Relaxed crystal structures

MnCo3C (Pm-3m), relaxed in PBE:
{"group": "Pm-3m", "cell": {"a": 3.748}, "sites": [["Co", "3c", 0, 0.5, 0.5], ["Mn", "1a", 0, 0, 0], ["C", "1b", 0.5, 0.5, 0.5]]}

MnNi3C (Pm-3m), relaxed in r2SCAN:
{"group": "Pm-3m", "cell": {"a": 3.767}, "sites": [["Ni", "3c", 0, 0.5, 0.5], ["Mn", "1a", 0, 0, 0], ["C", "1b", 0.5, 0.5, 0.5]]}

CoRh3C (Pm-3m), relaxed in r2SCAN:
{"group": "Pm-3m", "cell": {"a": 3.993}, "sites": [["Rh", "3c", 0, 0.5, 0.5], ["Co", "1a", 0, 0, 0], ["C", "1b", 0.5, 0.5, 0.5]]}

MnIr3C (Pm-3m), relaxed in r2SCAN:
{"group": "Pm-3m", "cell": {"a": 4.062}, "sites": [["Ir", "3c", 0, 0.5, 0.5], ["Mn", "1a", 0, 0, 0], ["C", "1b", 0.5, 0.5, 0.5]]}

Mn3CoC (Pm-3m), relaxed in r2SCAN:
{"group": "Pm-3m", "cell": {"a": 3.904}, "sites": [["Mn", "3c", 0, 0.5, 0.5], ["Co", "1a", 0, 0, 0], ["C", "1b", 0.5, 0.5, 0.5]]}
